Relaxed surfaces of SrAu11Ga (C2/m)

Miller indices refer to the conventional cell with roughly a = 5.5 Å, b = 13.3 Å, c = 7.3 Å, beta = 107.1°. A slab's termination, or an adsorbate's site, needn't be the most stable one. Unless it was free, the lattice is the bulk crystal's, which may come from another functional.

A (110) slab (22 Au, 2 Ga and 2 Sr atoms), relaxed in r2SCAN with the first 11 atoms held:
26
Lattice="7.1084 0 0 -0.7822 7.1451 0 0 0 23.9082" pbc="T T F"
Au 6.234 4.384 10.215
Ga 1.208 2.928 10.379
Au 4.371 6.501 10.379
Au 3.29 1.472 10.543
Au 6.234 1.757 11.26
Au 1.707 5.854 11.301
Au 6.252 6.374 12.608
Au 4.371 0.332 12.833
Au 0.425 3.904 12.833
Sr 3.98 3.904 12.833
Au 1.707 1.435 13.058
Au 0.603 4.38 7.793
Au 5.063 5.466 7.773
Au 1.889 1.943 8.032
Sr 5.507 1.934 8.037
Au 2.513 6.626 8.139
Au -0.101 6.916 9.161
Au 3.255 4.1 9.369
Au 6.327 1.939 14.517
Au 4.99 6.35 15.187
Ga -0.106 4.687 15.274
Au 1.214 0.125 15.522
Au 3.798 1.1 15.469
Au 1.744 2.894 15.571
Au 2.447 5.488 15.72
Au 4.575 3.704 15.823

A (110) slab (22 Au, 2 Ga and 2 Sr atoms), relaxed in r2SCAN with the first 13 atoms held:
26
Lattice="7.1084 0 0 -0.7822 7.1451 0 0 0 23.9082" pbc="T T F"
Au 0.603 4.38 6.543
Au 5.063 5.466 6.523
Au 1.889 1.943 6.782
Sr 5.507 1.934 6.787
Au 2.513 6.626 6.889
Au -0.101 6.916 7.911
Au 3.255 4.1 8.119
Au 6.234 4.384 8.965
Ga 1.208 2.928 9.129
Au 4.371 6.501 9.129
Au 3.29 1.472 9.293
Au 6.234 1.757 10.01
Au 1.707 5.854 10.051
Au 6.267 6.421 11.229
Sr 3.934 3.945 11.519
Au 1.726 1.47 11.591
Au 0.318 3.961 11.578
Au 4.346 0.313 11.665
Au 6.361 1.94 13.216
Au 5.06 6.371 13.898
Ga -0.05 4.714 14.034
Au 1.29 0.155 14.084
Au 1.808 2.916 14.148
Au 3.862 1.128 14.272
Au 2.504 5.511 14.399
Au 4.635 3.729 14.518

A (110) slab with O added as an adsorbate (22 Au, 2 Ga, 1 O and 2 Sr atoms), relaxed in r2SCAN with the first 13 atoms held:
27
Lattice="7.1084 0 0 -0.7822 7.1451 0 0 0 23.9082" pbc="T T F"
Au 4.575 3.704 6.835
Au 2.447 5.488 6.939
Au 1.214 0.125 7.136
Au 1.744 2.894 7.087
Au 3.798 1.1 7.189
Ga -0.106 4.687 7.384
Au 4.99 6.35 7.471
Au 6.327 1.939 8.142
Au 1.707 1.435 9.6
Au 4.371 0.332 9.825
Au 0.425 3.904 9.825
Sr 3.98 3.904 9.825
Au 6.252 6.374 10.051
Au 1.665 5.88 11.228
Au 6.31 1.421 11.656
Ga 1.274 2.836 12.002
Au 3.313 1.262 12.198
Au 4.306 6.162 12.226
Au 6.039 3.998 12.446
Au 3.231 3.867 13.284
Au -0.227 6.616 13.346
Au 1.81 1.743 14.423
Au 2.327 6.351 14.388
Sr 5.467 1.68 14.895
Au 0.331 4.492 14.955
Au 4.839 5.462 14.956
O 0.328 2.542 15.694

A (110) slab with O added as an adsorbate (22 Au, 2 Ga, 1 O and 2 Sr atoms), relaxed in r2SCAN with the first 13 atoms held:
27
Lattice="7.1084 0 0 -0.7822 7.1451 0 0 0 23.9082" pbc="T T F"
Au 4.575 3.704 6.835
Au 2.447 5.488 6.939
Au 1.214 0.125 7.136
Au 1.744 2.894 7.087
Au 3.798 1.1 7.189
Ga -0.106 4.687 7.384
Au 4.99 6.35 7.471
Au 6.327 1.939 8.142
Au 1.707 1.435 9.6
Au 4.371 0.332 9.825
Au 0.425 3.904 9.825
Sr 3.98 3.904 9.825
Au 6.252 6.374 10.051
Au 1.671 5.968 11.25
Au 6.389 1.588 11.495
Au 3.349 1.589 12.007
Ga 1.2 3.134 12.184
Au 4.314 6.439 12.327
Au 5.876 4.137 12.378
Au 3.219 4.023 13.353
Au -0.224 6.631 13.434
Au 1.831 1.676 14.406
Au 2.422 6.52 14.43
Au 0.779 4.169 14.678
Sr 5.509 1.852 14.869
Au 4.82 5.408 15.061
O 6.114 3.919 15.781

A (110) slab with OH added as an adsorbate (22 Au, 2 Ga, 1 H, 1 O and 2 Sr atoms), relaxed in r2SCAN with the first 13 atoms held:
28
Lattice="7.1084 0 0 -0.7822 7.1451 0 0 0 23.9082" pbc="T T F"
Au 4.575 3.704 6.835
Au 2.447 5.488 6.939
Au 1.214 0.125 7.136
Au 1.744 2.894 7.087
Au 3.798 1.1 7.189
Ga -0.106 4.687 7.384
Au 4.99 6.35 7.471
Au 6.327 1.939 8.142
Au 1.707 1.435 9.6
Au 4.371 0.332 9.825
Au 0.425 3.904 9.825
Sr 3.98 3.904 9.825
Au 6.252 6.374 10.051
Au 1.636 6.011 11.258
Au 6.275 1.738 11.374
Au 3.278 1.547 12.04
Au 6.278 4.403 12.291
Au 4.354 6.482 12.281
Ga 1.052 2.54 12.823
Au 3.137 4.061 13.044
Au -0.17 7.003 13.505
Au 2.429 6.408 14.384
Au 5.03 5.346 14.749
Sr 5.286 1.892 14.814
Au 0.518 4.262 14.79
Au 1.912 1.708 15.03
O 3.576 2.244 16.349
H 3.262 2.942 16.928

A (110) slab with OH added as an adsorbate (22 Au, 2 Ga, 1 H, 1 O and 2 Sr atoms), relaxed in r2SCAN with the first 13 atoms held:
28
Lattice="7.1084 0 0 -0.7822 7.1451 0 0 0 23.9082" pbc="T T F"
Au 0.603 4.38 6.543
Au 5.063 5.466 6.523
Au 1.889 1.943 6.782
Sr 5.507 1.934 6.787
Au 2.513 6.626 6.889
Au -0.101 6.916 7.911
Au 3.255 4.1 8.119
Au 6.234 4.384 8.965
Ga 1.208 2.928 9.129
Au 4.371 6.501 9.129
Au 3.29 1.472 9.293
Au 6.234 1.757 10.01
Au 1.707 5.854 10.051
Au 6.293 6.376 11.169
Sr 3.973 3.911 11.461
Au 1.731 1.417 11.571
Au 0.429 3.968 11.648
Au 4.36 0.232 11.666
Au 6.386 1.931 13.177
Au 5.163 6.349 13.845
Au 1.773 2.985 14.006
Au 1.329 0.19 14.09
Au 3.886 1.164 14.198
Au 2.568 5.547 14.224
Au 4.67 3.734 14.411
Ga 0.034 4.871 14.821
O -0.261 4.439 16.549
H 0.338 3.773 16.901

A (110) slab (22 Au, 2 Ga and 2 Sr atoms), relaxed in r2SCAN with the first 13 atoms held:
26
Lattice="7.1084 0 0 -0.7822 7.1451 0 0 0 23.9082" pbc="T T F"
Au 4.575 3.704 6.835
Au 2.447 5.488 6.939
Au 1.214 0.125 7.136
Au 1.744 2.894 7.087
Au 3.798 1.1 7.189
Ga -0.106 4.687 7.384
Au 4.99 6.35 7.471
Au 6.327 1.939 8.142
Au 1.707 1.435 9.6
Au 4.371 0.332 9.825
Au 0.425 3.904 9.825
Sr 3.98 3.904 9.825
Au 6.252 6.374 10.051
Au 1.702 5.916 11.268
Au 6.446 1.629 11.448
Au 3.224 1.521 12.045
Ga 1.249 3.232 12.214
Au 4.32 6.483 12.31
Au 5.958 4.225 12.351
Au 3.313 4.058 13.411
Au -0.126 6.864 13.396
Au 1.851 1.908 14.521
Au 2.486 6.626 14.494
Sr 5.529 1.863 14.614
Au 0.577 4.369 14.698
Au 5.093 5.505 14.919

A (110) slab (22 Au, 2 Ga and 2 Sr atoms), relaxed in RPBE with the first 11 atoms held:
26
Lattice="7.2863 0 0 -0.7878 7.2568 0 0 0 24.1148" pbc="T T F"
Au 6.433 4.487 10.281
Ga 1.28 3.009 10.454
Au 4.529 6.637 10.454
Au 3.412 1.531 10.626
Au 6.433 1.82 11.349
Au 1.804 6 11.406
Au 6.466 6.521 12.709
Au 4.529 0.383 12.958
Au 0.492 4.012 12.958
Sr 4.135 4.012 12.958
Au 1.804 1.502 13.207
Au 0.588 4.42 7.761
Au 5.204 5.585 7.775
Au 1.951 1.987 8.037
Sr 5.677 1.965 8.106
Au 2.618 6.748 8.169
Au -0.047 7.011 9.159
Au 3.375 4.189 9.418
Au 6.565 2.024 14.721
Au 5.193 6.505 15.347
Ga -0.038 4.811 15.463
Au 3.957 1.172 15.643
Au 1.316 0.169 15.728
Au 1.86 2.993 15.778
Au 4.755 3.816 16.02
Au 2.597 5.63 15.963

A (110) slab (22 Au, 2 Ga and 2 Sr atoms), relaxed in RPBE with the first 17 atoms held:
26
Lattice="7.2863 0 0 -0.7878 7.2568 0 0 0 24.1148" pbc="T T F"
Au 0.588 4.42 6.511
Au 5.204 5.585 6.525
Au 1.951 1.987 6.787
Sr 5.677 1.965 6.856
Au 2.618 6.748 6.919
Au -0.047 7.011 7.909
Au 3.375 4.189 8.168
Au 6.433 4.487 9.031
Ga 1.28 3.009 9.204
Au 4.529 6.637 9.204
Au 3.412 1.531 9.376
Au 6.433 1.82 10.099
Au 1.804 6 10.156
Au 6.466 6.521 11.459
Au 4.529 0.383 11.708
Au 0.492 4.012 11.708
Sr 4.135 4.012 11.708
Au 1.839 1.473 11.745
Au 6.568 1.98 13.399
Au 5.203 6.473 14.106
Ga -0.034 4.773 14.228
Au 1.346 0.135 14.292
Au 3.974 1.139 14.396
Au 1.879 2.953 14.375
Au 2.606 5.589 14.672
Au 4.777 3.776 14.756

A (110) slab with O added as an adsorbate (22 Au, 2 Ga, 1 O and 2 Sr atoms), relaxed in RPBE with the first 15 atoms held:
27
Lattice="7.2863 0 0 -0.7878 7.2568 0 0 0 24.1148" pbc="T T F"
Au 4.755 3.816 6.844
Au 2.597 5.63 6.901
Au 1.316 0.169 7.137
Au 1.86 2.993 7.087
Au 3.957 1.172 7.222
Ga -0.038 4.811 7.402
Au 5.193 6.505 7.518
Au 6.565 2.024 8.144
Au 1.804 1.502 9.658
Au 4.529 0.383 9.907
Au 0.492 4.012 9.907
Sr 4.135 4.012 9.907
Au 6.466 6.521 10.156
Au 6.433 1.82 11.516
Au 1.804 6 11.459
Au 3.417 1.656 12.114
Ga 1.239 3.183 12.342
Au 6.107 4.382 12.511
Au 4.511 6.685 12.501
Au 3.333 4.166 13.467
Au -0.158 6.829 13.68
Au 1.983 1.772 14.635
Au 2.568 6.674 14.637
Au 0.86 4.289 14.898
Sr 5.694 1.978 15.005
Au 5.001 5.512 15.253
O 6.332 4.011 15.998

A (110) slab with O added as an adsorbate (22 Au, 2 Ga, 1 O and 2 Sr atoms), relaxed in RPBE with the first 15 atoms held:
27
Lattice="7.2863 0 0 -0.7878 7.2568 0 0 0 24.1148" pbc="T T F"
Au 4.755 3.816 6.844
Au 2.597 5.63 6.901
Au 1.316 0.169 7.137
Au 1.86 2.993 7.087
Au 3.957 1.172 7.222
Ga -0.038 4.811 7.402
Au 5.193 6.505 7.518
Au 6.565 2.024 8.144
Au 1.804 1.502 9.658
Au 4.529 0.383 9.907
Au 0.492 4.012 9.907
Sr 4.135 4.012 9.907
Au 6.466 6.521 10.156
Au 6.433 1.82 11.516
Au 1.804 6 11.459
Au 3.243 1.553 12.177
Ga 1.243 3.32 12.322
Au 4.457 6.646 12.43
Au 6.056 4.315 12.653
Au -0.094 7.097 13.369
Au 3.353 4.257 13.553
Au 1.768 2.125 14.667
Au 2.294 6.949 14.766
Au 0.605 4.596 14.856
Sr 5.614 1.918 15.01
Au 5.349 5.7 15.12
O 4.062 7.187 15.949

A (110) slab (22 Au, 2 Ga and 2 Sr atoms), relaxed in RPBE with the first 15 atoms held:
26
Lattice="7.2863 0 0 -0.7878 7.2568 0 0 0 24.1148" pbc="T T F"
Au 4.755 3.816 6.844
Au 2.597 5.63 6.901
Au 1.316 0.169 7.137
Au 1.86 2.993 7.087
Au 3.957 1.172 7.222
Ga -0.038 4.811 7.402
Au 5.193 6.505 7.518
Au 6.565 2.024 8.144
Au 1.804 1.502 9.658
Au 4.529 0.383 9.907
Au 0.492 4.012 9.907
Sr 4.135 4.012 9.907
Au 6.466 6.521 10.156
Au 6.433 1.82 11.516
Au 1.804 6 11.459
Au 3.316 1.564 12.165
Ga 1.28 3.243 12.335
Au 6.184 4.424 12.511
Au 4.488 6.661 12.462
Au 3.396 4.168 13.522
Au -0.107 6.961 13.658
Au 1.892 1.976 14.692
Au 2.569 6.765 14.683
Sr 5.652 1.942 14.75
Au 0.535 4.411 14.997
Au 5.176 5.617 15.148

A (110) slab with CO added as an adsorbate (22 Au, 1 C, 2 Ga, 1 O and 2 Sr atoms), relaxed in RPBE with the first 15 atoms held:
28
Lattice="7.2863 0 0 -0.7878 7.2568 0 0 0 24.1148" pbc="T T F"
Au 4.755 3.816 6.844
Au 2.597 5.63 6.901
Au 1.316 0.169 7.137
Au 1.86 2.993 7.087
Au 3.957 1.172 7.222
Ga -0.038 4.811 7.402
Au 5.193 6.505 7.518
Au 6.565 2.024 8.144
Au 1.804 1.502 9.658
Au 4.529 0.383 9.907
Au 0.492 4.012 9.907
Sr 4.135 4.012 9.907
Au 6.466 6.521 10.156
Au 6.433 1.82 11.516
Au 1.804 6 11.459
Au 3.349 1.591 12.149
Ga 1.284 3.244 12.304
Au 4.491 6.631 12.474
Au 6.202 4.384 12.606
Au 3.406 4.175 13.51
Au -0.173 6.983 13.513
Au 1.841 1.971 14.629
Au 2.422 6.729 14.574
Sr 5.607 1.898 14.75
Au 0.563 4.336 15.273
Au 4.952 5.788 15.31
C 6.454 5.258 16.669
O 6.627 5.364 17.829

A (110) slab with CO2H added as an adsorbate (22 Au, 1 C, 2 Ga, 1 H, 2 O and 2 Sr atoms), relaxed in RPBE with the first 15 atoms held:
30
Lattice="7.2863 0 0 -0.7878 7.2568 0 0 0 24.1148" pbc="T T F"
Au 4.755 3.816 6.844
Au 2.597 5.63 6.901
Au 1.316 0.169 7.137
Au 1.86 2.993 7.087
Au 3.957 1.172 7.222
Ga -0.038 4.811 7.402
Au 5.193 6.505 7.518
Au 6.565 2.024 8.144
Au 1.804 1.502 9.658
Au 4.529 0.383 9.907
Au 0.492 4.012 9.907
Sr 4.135 4.012 9.907
Au 6.466 6.521 10.156
Au 6.433 1.82 11.516
Au 1.804 6 11.459
Au 3.372 1.562 12.169
Ga 1.263 3.152 12.317
Au 6.218 4.427 12.536
Au 4.534 6.695 12.534
Au 3.418 4.177 13.298
Au -0.221 6.98 13.728
Au 2.479 6.795 14.504
Au 1.846 1.971 14.692
Au 0.75 4.482 14.844
Sr 5.622 2.04 14.936
Au 5.12 5.559 15.195
C 4.964 4.525 16.982
O 5.065 3.283 17.078
O 4.743 5.247 18.108
H 4.69 4.604 18.853

A (110) slab with O2H added as an adsorbate (22 Au, 2 Ga, 1 H, 2 O and 2 Sr atoms), relaxed in r2SCAN with the first 13 atoms held:
29
Lattice="7.1084 0 0 -0.7822 7.1451 0 0 0 23.9082" pbc="T T F"
Au 4.575 3.704 6.835
Au 2.447 5.488 6.939
Au 1.214 0.125 7.136
Au 1.744 2.894 7.087
Au 3.798 1.1 7.189
Ga -0.106 4.687 7.384
Au 4.99 6.35 7.471
Au 6.327 1.939 8.142
Au 1.707 1.435 9.6
Au 4.371 0.332 9.825
Au 0.425 3.904 9.825
Sr 3.98 3.904 9.825
Au 6.252 6.374 10.051
Au 1.644 6.01 11.254
Au 6.264 1.739 11.37
Au 3.301 1.566 12.039
Au 6.271 4.405 12.286
Au 4.351 6.483 12.281
Ga 1.057 2.558 12.773
Au 3.139 4.066 13.086
Au -0.171 7.013 13.475
Au 2.422 6.444 14.362
Au 5.044 5.352 14.743
Au 0.55 4.289 14.762
Sr 5.34 1.918 14.869
Au 1.922 1.759 14.987
O 3.527 2.291 16.404
H 3.674 0.444 17.004
O 4.307 1.176 16.997

A (110) slab with O2H added as an adsorbate (22 Au, 2 Ga, 1 H, 2 O and 2 Sr atoms), relaxed in r2SCAN with the first 13 atoms held:
29
Lattice="7.1084 0 0 -0.7822 7.1451 0 0 0 23.9082" pbc="T T F"
Au 0.603 4.38 6.543
Au 5.063 5.466 6.523
Au 1.889 1.943 6.782
Sr 5.507 1.934 6.787
Au 2.513 6.626 6.889
Au -0.101 6.916 7.911
Au 3.255 4.1 8.119
Au 6.234 4.384 8.965
Ga 1.208 2.928 9.129
Au 4.371 6.501 9.129
Au 3.29 1.472 9.293
Au 6.234 1.757 10.01
Au 1.707 5.854 10.051
Au 6.293 6.391 11.157
Sr 3.985 3.914 11.471
Au 1.711 1.441 11.554
Au 4.356 0.261 11.662
Au 0.425 4.001 11.691
Au 6.397 1.971 13.229
Au 5.154 6.365 13.828
Au 1.84 2.97 13.99
Au 1.329 0.2 14.066
Au 3.906 1.154 14.218
Au 2.552 5.562 14.205
Au 4.63 3.751 14.444
Ga 0.009 4.822 14.653
O 0.103 4.287 16.431
O 5.881 3.879 16.859
H 6.069 2.981 17.167

A (110) slab with N added as an adsorbate (22 Au, 2 Ga, 1 N and 2 Sr atoms), relaxed in RPBE with the first 15 atoms held:
27
Lattice="7.2863 0 0 -0.7878 7.2568 0 0 0 24.1148" pbc="T T F"
Au 4.755 3.816 6.844
Au 2.597 5.63 6.901
Au 1.316 0.169 7.137
Au 1.86 2.993 7.087
Au 3.957 1.172 7.222
Ga -0.038 4.811 7.402
Au 5.193 6.505 7.518
Au 6.565 2.024 8.144
Au 1.804 1.502 9.658
Au 4.529 0.383 9.907
Au 0.492 4.012 9.907
Sr 4.135 4.012 9.907
Au 6.466 6.521 10.156
Au 6.433 1.82 11.516
Au 1.804 6 11.459
Au 3.266 1.561 12.174
Ga 1.248 3.283 12.34
Au 4.429 6.679 12.446
Au 6.134 4.406 12.556
Au -0.082 7.068 13.412
Au 3.415 4.209 13.464
Au 1.759 2.086 14.662
Au 0.589 4.569 14.882
Sr 5.612 1.972 14.968
Au 2.261 6.882 14.972
Au 5.315 5.723 15.109
N 4.034 7.05 15.894

A (110) slab with N added as an adsorbate (22 Au, 2 Ga, 1 N and 2 Sr atoms), relaxed in RPBE with the first 17 atoms held:
27
Lattice="7.2863 0 0 -0.7878 7.2568 0 0 0 24.1148" pbc="T T F"
Au 0.588 4.42 6.511
Au 5.204 5.585 6.525
Au 1.951 1.987 6.787
Sr 5.677 1.965 6.856
Au 2.618 6.748 6.919
Au -0.047 7.011 7.909
Au 3.375 4.189 8.168
Au 6.433 4.487 9.031
Ga 1.28 3.009 9.204
Au 4.529 6.637 9.204
Au 3.412 1.531 9.376
Au 6.433 1.82 10.099
Au 1.804 6 10.156
Au 6.466 6.521 11.459
Au 4.529 0.383 11.708
Au 0.492 4.012 11.708
Sr 4.135 4.012 11.708
Au 1.805 1.485 11.612
Au 6.38 2.116 13.434
Au 1.166 0.164 14.047
Au 1.747 2.93 14.209
Au 5.024 6.607 14.176
Au 3.766 1.14 14.285
Ga 0.002 4.758 14.389
Au 2.427 5.635 14.484
Au 4.365 3.686 14.959
N 5.783 5.093 15.448

A (001) slab (22 Au, 2 Ga and 2 Sr atoms), relaxed in RPBE with the first 13 atoms held:
26
Lattice="5.6208 0 0 2.8104 6.7367 0 0 0 28.3252" pbc="T T F"
Sr 3.578 0 11.197
Au 2.173 3.368 11.197
Au 4.984 3.368 11.197
Au 0.718 1.436 12.756
Au 3.529 5.301 12.756
Au 3.598 2.422 13.631
Au 6.409 4.314 13.631
Au 2.557 0 14.694
Ga 5.367 0 14.694
Au 1.516 2.422 15.757
Au 4.326 4.314 15.757
Au 4.396 1.436 16.632
Au 7.206 5.301 16.632
Ga 2.182 0 7.79
Au 4.737 0 7.92
Au 3.535 2.377 8.798
Au 6.345 4.359 8.798
Au 0.83 1.51 9.516
Au 3.64 5.226 9.516
Au 5.812 3.341 18.185
Au 3.001 3.396 18.185
Sr 1.517 0 18.326
Au 4.311 1.314 19.716
Au 7.122 5.423 19.716
Au 2.861 3.343 21.045
Au 5.672 3.394 21.045

A (001) slab with CO added as an adsorbate (22 Au, 1 C, 2 Ga, 1 O and 2 Sr atoms), relaxed in RPBE with the first 19 atoms held:
28
Lattice="5.6208 0 0 2.8104 6.7367 0 0 0 28.3252" pbc="T T F"
Ga 2.182 0 6.54
Au 4.737 0 6.67
Au 3.535 2.377 7.548
Au 6.345 4.359 7.548
Au 0.83 1.51 8.266
Au 3.64 5.226 8.266
Sr 3.578 0 9.947
Au 2.173 3.368 9.947
Au 4.984 3.368 9.947
Au 0.718 1.436 11.506
Au 3.529 5.301 11.506
Au 3.598 2.422 12.381
Au 6.409 4.314 12.381
Au 2.557 0 13.444
Ga 5.367 0 13.444
Au 1.516 2.422 14.507
Au 4.326 4.314 14.507
Au 4.396 1.436 15.382
Au 7.206 5.301 15.382
Au 5.851 3.295 16.976
Au 2.999 3.418 16.962
Sr 4.331 6.735 17.05
Au 4.283 1.349 18.444
Au 7.134 5.441 18.572
Au 4.492 4.219 19.306
Au 1.784 2.962 19.616
C 1.636 1.797 21.199
O 1.563 1.247 22.206

A (001) slab with CO added as an adsorbate (22 Au, 1 C, 2 Ga, 1 O and 2 Sr atoms), relaxed in RPBE with the first 20 atoms held:
28
Lattice="5.6208 0 0 2.8104 6.7367 0 0 0 28.3252" pbc="T T F"
Au 2.861 3.343 6.03
Au 5.672 3.394 6.03
Au 4.311 1.314 7.359
Au 7.122 5.423 7.359
Sr 1.517 0 8.749
Au 5.812 3.341 8.89
Au 3.001 3.396 8.89
Au 4.396 1.436 10.443
Au 7.206 5.301 10.443
Au 1.516 2.422 11.318
Au 4.326 4.314 11.318
Au 2.557 0 12.381
Ga 5.367 0 12.381
Au 3.598 2.422 13.444
Au 6.409 4.314 13.444
Au 0.718 1.436 14.319
Au 3.529 5.301 14.319
Sr 3.578 0 15.878
Au 2.173 3.368 15.878
Au 4.984 3.368 15.878
Au 0.741 1.554 17.628
Au 3.552 5.187 17.621
Au 3.567 2.187 18.218
Au 6.378 4.545 18.219
Ga 5.114 6.735 19.11
Au 7.781 6.73 19.611
C 5.211 0.003 21.583
O 5.256 0.023 22.734

A (001) slab (22 Au, 2 Ga and 2 Sr atoms), relaxed in RPBE with the first 19 atoms held:
26
Lattice="5.6208 0 0 2.8104 6.7367 0 0 0 28.3252" pbc="T T F"
Ga 2.182 0 6.54
Au 4.737 0 6.67
Au 3.535 2.377 7.548
Au 6.345 4.359 7.548
Au 0.83 1.51 8.266
Au 3.64 5.226 8.266
Sr 3.578 0 9.947
Au 2.173 3.368 9.947
Au 4.984 3.368 9.947
Au 0.718 1.436 11.506
Au 3.529 5.301 11.506
Au 3.598 2.422 12.381
Au 6.409 4.314 12.381
Au 2.557 0 13.444
Ga 5.367 0 13.444
Au 1.516 2.422 14.507
Au 4.326 4.314 14.507
Au 4.396 1.436 15.382
Au 7.206 5.301 15.382
Au 5.835 3.321 16.944
Au 3.024 3.417 16.943
Sr 1.511 0.001 17.096
Au 4.306 1.317 18.47
Au 7.116 5.423 18.468
Au 2.821 3.324 19.795
Au 5.631 3.419 19.794

A (110) slab with C added as an adsorbate (22 Au, 1 C, 2 Ga and 2 Sr atoms), relaxed in RPBE with the first 15 atoms held:
27
Lattice="7.2863 0 0 -0.7878 7.2568 0 0 0 24.1148" pbc="T T F"
Au 4.755 3.816 6.844
Au 2.597 5.63 6.901
Au 1.316 0.169 7.137
Au 1.86 2.993 7.087
Au 3.957 1.172 7.222
Ga -0.038 4.811 7.402
Au 5.193 6.505 7.518
Au 6.565 2.024 8.144
Au 1.804 1.502 9.658
Au 4.529 0.383 9.907
Au 0.492 4.012 9.907
Sr 4.135 4.012 9.907
Au 6.466 6.521 10.156
Au 6.433 1.82 11.516
Au 1.804 6 11.459
Au 3.252 1.574 12.123
Ga 1.224 3.262 12.337
Au 6.102 4.481 12.448
Au 4.388 6.697 12.513
Au -0.158 7.152 13.385
Au 3.589 4.136 13.645
C 1.61 3.511 14.325
Sr 5.861 2.038 14.8
Au 2.638 6.611 14.864
Au 2.163 1.684 14.972
Au 0.389 4.907 15.165
Au 5.249 6.055 15.357

A (110) slab with C added as an adsorbate (22 Au, 1 C, 2 Ga and 2 Sr atoms), relaxed in RPBE with the first 15 atoms held:
27
Lattice="7.2863 0 0 -0.7878 7.2568 0 0 0 24.1148" pbc="T T F"
Au 4.755 3.816 6.844
Au 2.597 5.63 6.901
Au 1.316 0.169 7.137
Au 1.86 2.993 7.087
Au 3.957 1.172 7.222
Ga -0.038 4.811 7.402
Au 5.193 6.505 7.518
Au 6.565 2.024 8.144
Au 1.804 1.502 9.658
Au 4.529 0.383 9.907
Au 0.492 4.012 9.907
Sr 4.135 4.012 9.907
Au 6.466 6.521 10.156
Au 6.433 1.82 11.516
Au 1.804 6 11.459
Au 3.318 1.657 12.104
Au 6.683 4.458 12.484
Au 4.409 6.625 12.478
Ga 1.14 2.535 13.183
Au -0.214 7.138 13.433
Au 3.276 4.054 13.465
C 3.848 5.867 14.388
Sr 5.335 1.775 14.816
Au 2.101 6.658 15.051
Au 5.588 5.159 15.172
Au 0.772 4.137 15.388
Au 1.244 1.479 15.697

A (110) slab (22 Au, 2 Ga and 2 Sr atoms), relaxed in RPBE with the first 15 atoms held:
26
Lattice="7.2863 0 0 -0.7878 7.2568 0 0 0 24.1148" pbc="T T F"
Au 4.755 3.816 6.844
Au 2.597 5.63 6.901
Au 1.316 0.169 7.137
Au 1.86 2.993 7.087
Au 3.957 1.172 7.222
Ga -0.038 4.811 7.402
Au 5.193 6.505 7.518
Au 6.565 2.024 8.144
Au 1.804 1.502 9.658
Au 4.529 0.383 9.907
Au 0.492 4.012 9.907
Sr 4.135 4.012 9.907
Au 6.466 6.521 10.156
Au 6.433 1.82 11.516
Au 1.804 6 11.459
Au 3.519 1.706 12.115
Au 6.61 4.543 12.447
Au 4.488 6.561 12.426
Ga 1.211 2.578 12.819
Au 3.214 4.173 13.494
Au -0.068 7.185 13.63
Au 2.661 6.705 14.737
Sr 5.551 2 14.761
Au 5.32 5.442 14.931
Au 0.632 4.299 15.058
Au 2.139 1.873 15.19

A (110) slab with CO2H added as an adsorbate (22 Au, 1 C, 2 Ga, 1 H, 2 O and 2 Sr atoms), relaxed in r2SCAN with the first 13 atoms held:
30
Lattice="7.1084 0 0 -0.7822 7.1451 0 0 0 23.9082" pbc="T T F"
Au 4.575 3.704 6.835
Au 2.447 5.488 6.939
Au 1.214 0.125 7.136
Au 1.744 2.894 7.087
Au 3.798 1.1 7.189
Ga -0.106 4.687 7.384
Au 4.99 6.35 7.471
Au 6.327 1.939 8.142
Au 1.707 1.435 9.6
Au 4.371 0.332 9.825
Au 0.425 3.904 9.825
Sr 3.98 3.904 9.825
Au 6.252 6.374 10.051
Au 1.689 5.952 11.224
Au 6.351 1.66 11.41
Au 3.246 1.51 12.051
Ga 1.198 3.119 12.19
Au 5.978 4.241 12.381
Au 4.344 6.511 12.364
Au 3.28 4.072 13.198
Au -0.231 6.843 13.445
Au 2.379 6.657 14.358
Au 1.762 1.907 14.497
Au 0.666 4.391 14.618
Sr 5.452 1.924 14.779
Au 4.999 5.469 14.956
C 4.796 4.457 16.718
O 4.891 3.226 16.813
O 4.519 5.16 17.82
H 4.427 4.521 18.551

A (110) slab with CO2H added as an adsorbate (22 Au, 1 C, 2 Ga, 1 H, 2 O and 2 Sr atoms), relaxed in r2SCAN with the first 13 atoms held:
30
Lattice="7.1084 0 0 -0.7822 7.1451 0 0 0 23.9082" pbc="T T F"
Au 4.575 3.704 6.835
Au 2.447 5.488 6.939
Au 1.214 0.125 7.136
Au 1.744 2.894 7.087
Au 3.798 1.1 7.189
Ga -0.106 4.687 7.384
Au 4.99 6.35 7.471
Au 6.327 1.939 8.142
Au 1.707 1.435 9.6
Au 4.371 0.332 9.825
Au 0.425 3.904 9.825
Sr 3.98 3.904 9.825
Au 6.252 6.374 10.051
Au 1.694 5.949 11.204
Au 6.374 1.64 11.419
Au 3.255 1.524 12.048
Ga 1.21 3.155 12.177
Au 4.334 6.462 12.318
Au 5.946 4.174 12.433
Au 3.282 4.044 13.291
Au -0.193 6.839 13.321
Au 2.377 6.64 14.331
Au 1.758 1.889 14.476
Au 0.65 4.39 14.599
Sr 5.471 1.857 14.815
Au 4.987 5.552 14.887
O 5.13 3.085 16.791
O 5.055 5.311 17.078
C 5.084 4.124 17.49
H 5.066 4.004 18.585

A (110) slab with CO2H added as an adsorbate (22 Au, 1 C, 2 Ga, 1 H, 2 O and 2 Sr atoms), relaxed in r2SCAN with the first 13 atoms held:
30
Lattice="7.1084 0 0 -0.7822 7.1451 0 0 0 23.9082" pbc="T T F"
Au 0.603 4.38 6.543
Au 5.063 5.466 6.523
Au 1.889 1.943 6.782
Sr 5.507 1.934 6.787
Au 2.513 6.626 6.889
Au -0.101 6.916 7.911
Au 3.255 4.1 8.119
Au 6.234 4.384 8.965
Ga 1.208 2.928 9.129
Au 4.371 6.501 9.129
Au 3.29 1.472 9.293
Au 6.234 1.757 10.01
Au 1.707 5.854 10.051
Au 6.289 6.378 11.179
Sr 3.972 3.915 11.506
Au 1.713 1.43 11.555
Au 4.36 0.281 11.652
Au 0.41 3.965 11.653
Au 6.337 1.95 13.221
Au 5.078 6.333 13.832
Au 1.263 0.136 14.019
Au 1.754 2.935 14.019
Au 3.824 1.123 14.198
Au 2.497 5.511 14.232
Au 4.604 3.713 14.519
Ga -0.064 4.764 14.662
O 0.032 4.532 16.558
O 5.134 3.551 16.904
C 6.211 4.005 17.28
H 6.463 3.981 18.352
